Relaxed structures from a DFT study of BHF adsorbed on Rh(111)

They can include metastable forms and reference structures, such as a clean host or a free molecule. Learned potentials proposed many of the starting structures, and made any amorphous part.

A slab (BFHRh64), relaxed in rev-vdW-DF2 with the first 32 atoms held:
67
Lattice="10.7803 0 0 -5.3901 9.336 0 0 0 22.5" pbc="T T F"
Rh 0 1.556 6
Rh 2.695 1.556 6
Rh 5.39 1.556 6
Rh 8.085 1.556 6
Rh -1.347 3.89 6
Rh 1.347 3.89 6
Rh 4.043 3.89 6
Rh 6.738 3.89 6
Rh -2.695 6.224 6
Rh 0 6.224 6
Rh 2.695 6.224 6
Rh 5.39 6.224 6
Rh -4.043 8.558 6
Rh -1.348 8.558 6
Rh 1.348 8.558 6
Rh 4.043 8.558 6
Rh 1.347 0.778 8.2
Rh 4.043 0.778 8.2
Rh 6.738 0.778 8.2
Rh 9.433 0.778 8.2
Rh 0 3.112 8.2
Rh 2.695 3.112 8.2
Rh 5.39 3.112 8.2
Rh 8.085 3.112 8.2
Rh -1.347 5.446 8.2
Rh 1.347 5.446 8.2
Rh 4.043 5.446 8.2
Rh 6.738 5.446 8.2
Rh -2.695 7.78 8.2
Rh 0 7.78 8.2
Rh 2.695 7.78 8.2
Rh 5.39 7.78 8.2
Rh 5.382 0.005 10.35
Rh 2.685 0.002 10.368
Rh 1.342 2.337 10.365
Rh 4.036 2.342 10.368
Rh 6.735 2.333 10.367
Rh 9.428 2.332 10.366
Rh 0 4.673 10.366
Rh 2.698 4.682 10.377
Rh 5.379 4.667 10.354
Rh 8.08 4.671 10.361
Rh -4.047 7.012 10.354
Rh -1.348 7.005 10.367
Rh 1.35 7.012 10.368
Rh 4.039 7.004 10.38
Rh 2.688 9.329 10.368
Rh 5.379 9.327 10.377
Rh -0.006 1.562 12.534
Rh 2.687 1.561 12.53
Rh 5.381 1.567 12.528
Rh 8.087 1.568 12.535
Rh -1.351 3.892 12.526
Rh 1.34 3.893 12.534
Rh 4.038 3.874 12.533
Rh 6.739 3.883 12.53
Rh -2.688 6.226 12.53
Rh -0.01 6.216 12.535
Rh -4.031 8.57 12.533
Rh -1.361 8.561 12.528
Rh 1.272 8.602 12.545
Rh 2.676 6.202 12.643
Rh 5.466 6.18 12.567
Rh 4.053 8.585 12.643
H 2.539 7.873 13.54
B 4.217 6.901 13.985
F 4.203 6.909 15.303

A slab (BFHRh64), relaxed in rev-vdW-DF2 with the first 32 atoms held:
67
Lattice="10.7803 0 0 -5.3901 9.336 0 0 0 22.5" pbc="T T F"
Rh 0 1.556 6
Rh 2.695 1.556 6
Rh 5.39 1.556 6
Rh 8.085 1.556 6
Rh -1.347 3.89 6
Rh 1.347 3.89 6
Rh 4.043 3.89 6
Rh 6.738 3.89 6
Rh -2.695 6.224 6
Rh 0 6.224 6
Rh 2.695 6.224 6
Rh 5.39 6.224 6
Rh -4.043 8.558 6
Rh -1.348 8.558 6
Rh 1.348 8.558 6
Rh 4.043 8.558 6
Rh 1.347 0.778 8.2
Rh 4.043 0.778 8.2
Rh 6.738 0.778 8.2
Rh 9.433 0.778 8.2
Rh 0 3.112 8.2
Rh 2.695 3.112 8.2
Rh 5.39 3.112 8.2
Rh 8.085 3.112 8.2
Rh -1.347 5.446 8.2
Rh 1.347 5.446 8.2
Rh 4.043 5.446 8.2
Rh 6.738 5.446 8.2
Rh -2.695 7.78 8.2
Rh 0 7.78 8.2
Rh 2.695 7.78 8.2
Rh 5.39 7.78 8.2
Rh -1.347 2.342 10.348
Rh 4.028 2.342 10.346
Rh 2.697 0.003 10.366
Rh 5.392 0.006 10.379
Rh 8.073 0.005 10.378
Rh 10.768 0.004 10.365
Rh 1.342 2.34 10.367
Rh 6.732 2.33 10.379
Rh -0.004 4.673 10.371
Rh 2.688 4.673 10.369
Rh 5.386 4.667 10.366
Rh 8.078 4.666 10.366
Rh -1.348 7.008 10.367
Rh 1.341 6.997 10.358
Rh 4.031 7.008 10.366
Rh 6.73 7.006 10.361
Rh -0.017 1.559 12.526
Rh 2.692 1.56 12.526
Rh -1.362 3.889 12.527
Rh 1.34 3.878 12.53
Rh 4.037 3.889 12.527
Rh 6.726 3.917 12.539
Rh -2.701 6.226 12.526
Rh 5.382 6.229 12.527
Rh -4.053 8.563 12.526
Rh -1.39 8.561 12.538
Rh 4.065 8.559 12.537
Rh 5.361 1.573 12.607
Rh 8.092 1.568 12.601
Rh -0.03 6.222 12.56
Rh 2.708 6.219 12.562
Rh 1.339 8.571 12.628
H 1.354 6.986 13.562
B 6.724 0.801 14.026
F 6.724 0.838 15.34

A slab (BFHRh64), relaxed in rev-vdW-DF2 with the first 32 atoms held:
67
Lattice="10.7803 0 0 -5.3901 9.336 0 0 0 22.5" pbc="T T F"
Rh 0 1.556 6
Rh 2.695 1.556 6
Rh 5.39 1.556 6
Rh 8.085 1.556 6
Rh -1.347 3.89 6
Rh 1.347 3.89 6
Rh 4.043 3.89 6
Rh 6.738 3.89 6
Rh -2.695 6.224 6
Rh 0 6.224 6
Rh 2.695 6.224 6
Rh 5.39 6.224 6
Rh -4.043 8.558 6
Rh -1.348 8.558 6
Rh 1.348 8.558 6
Rh 4.043 8.558 6
Rh 1.347 0.778 8.2
Rh 4.043 0.778 8.2
Rh 6.738 0.778 8.2
Rh 9.433 0.778 8.2
Rh 0 3.112 8.2
Rh 2.695 3.112 8.2
Rh 5.39 3.112 8.2
Rh 8.085 3.112 8.2
Rh -1.347 5.446 8.2
Rh 1.347 5.446 8.2
Rh 4.043 5.446 8.2
Rh 6.738 5.446 8.2
Rh -2.695 7.78 8.2
Rh 0 7.78 8.2
Rh 2.695 7.78 8.2
Rh 5.39 7.78 8.2
Rh 0 0 10.367
Rh 8.076 0.001 10.367
Rh 1.347 2.334 10.367
Rh 4.038 2.331 10.373
Rh 6.729 2.335 10.367
Rh 9.428 2.34 10.366
Rh -2.692 4.671 10.365
Rh -0.011 4.671 10.361
Rh 2.69 4.671 10.364
Rh 5.386 4.67 10.366
Rh -4.042 7.011 10.362
Rh -1.353 7.008 10.382
Rh 1.338 7.01 10.36
Rh 4.037 7.005 10.366
Rh -2.7 9.333 10.368
Rh -0.003 9.332 10.37
Rh -0.011 1.56 12.529
Rh 8.079 1.559 12.528
Rh -1.354 3.872 12.532
Rh 1.339 3.897 12.533
Rh 4.034 3.909 12.531
Rh 6.729 3.896 12.531
Rh 2.686 6.228 12.532
Rh 5.384 6.225 12.531
Rh -4.087 8.567 12.533
Rh 1.371 8.564 12.534
Rh 4.033 8.56 12.53
Rh 2.66 1.576 12.561
Rh 5.408 1.572 12.558
Rh -2.74 6.207 12.59
Rh 0.033 6.202 12.59
Rh -1.356 8.571 12.606
H 4.026 0.809 13.565
B -1.348 6.987 13.972
F -1.352 6.958 15.289

A slab (BFHRh64), relaxed in rev-vdW-DF2 with the first 32 atoms held:
67
Lattice="10.7803 0 0 -5.3901 9.336 0 0 0 22.5" pbc="T T F"
Rh 0 1.556 6
Rh 2.695 1.556 6
Rh 5.39 1.556 6
Rh 8.085 1.556 6
Rh -1.347 3.89 6
Rh 1.347 3.89 6
Rh 4.043 3.89 6
Rh 6.738 3.89 6
Rh -2.695 6.224 6
Rh 0 6.224 6
Rh 2.695 6.224 6
Rh 5.39 6.224 6
Rh -4.043 8.558 6
Rh -1.348 8.558 6
Rh 1.348 8.558 6
Rh 4.043 8.558 6
Rh 1.347 0.778 8.2
Rh 4.043 0.778 8.2
Rh 6.738 0.778 8.2
Rh 9.433 0.778 8.2
Rh 0 3.112 8.2
Rh 2.695 3.112 8.2
Rh 5.39 3.112 8.2
Rh 8.085 3.112 8.2
Rh -1.347 5.446 8.2
Rh 1.347 5.446 8.2
Rh 4.043 5.446 8.2
Rh 6.738 5.446 8.2
Rh -2.695 7.78 8.2
Rh 0 7.78 8.2
Rh 2.695 7.78 8.2
Rh 5.39 7.78 8.2
Rh 2.693 0.003 10.37
Rh 8.077 0.002 10.366
Rh 10.769 0.004 10.37
Rh 1.34 2.338 10.365
Rh 4.041 2.333 10.371
Rh 6.732 2.333 10.367
Rh 9.422 2.333 10.369
Rh -0.004 4.679 10.369
Rh 2.685 4.677 10.368
Rh 5.382 4.672 10.365
Rh 8.079 4.673 10.365
Rh -1.35 7.009 10.366
Rh 1.342 7.01 10.363
Rh 4.032 7.009 10.366
Rh 6.731 7.007 10.365
Rh 0.001 9.334 10.375
Rh -0.01 1.562 12.533
Rh 2.678 1.565 12.532
Rh 5.371 1.578 12.533
Rh 8.08 1.566 12.532
Rh -1.357 3.896 12.531
Rh 1.337 3.897 12.531
Rh 4.03 3.902 12.531
Rh 6.729 3.9 12.529
Rh -2.708 6.228 12.531
Rh -0.014 6.228 12.532
Rh 2.686 6.233 12.53
Rh 5.38 6.23 12.529
Rh -4.054 8.562 12.532
Rh -1.372 8.562 12.54
Rh 4.03 8.563 12.537
Rh 1.327 8.575 12.647
B 0.992 8.8 14.616
F 5.86 0.532 15.233
H 1.343 7.876 15.318
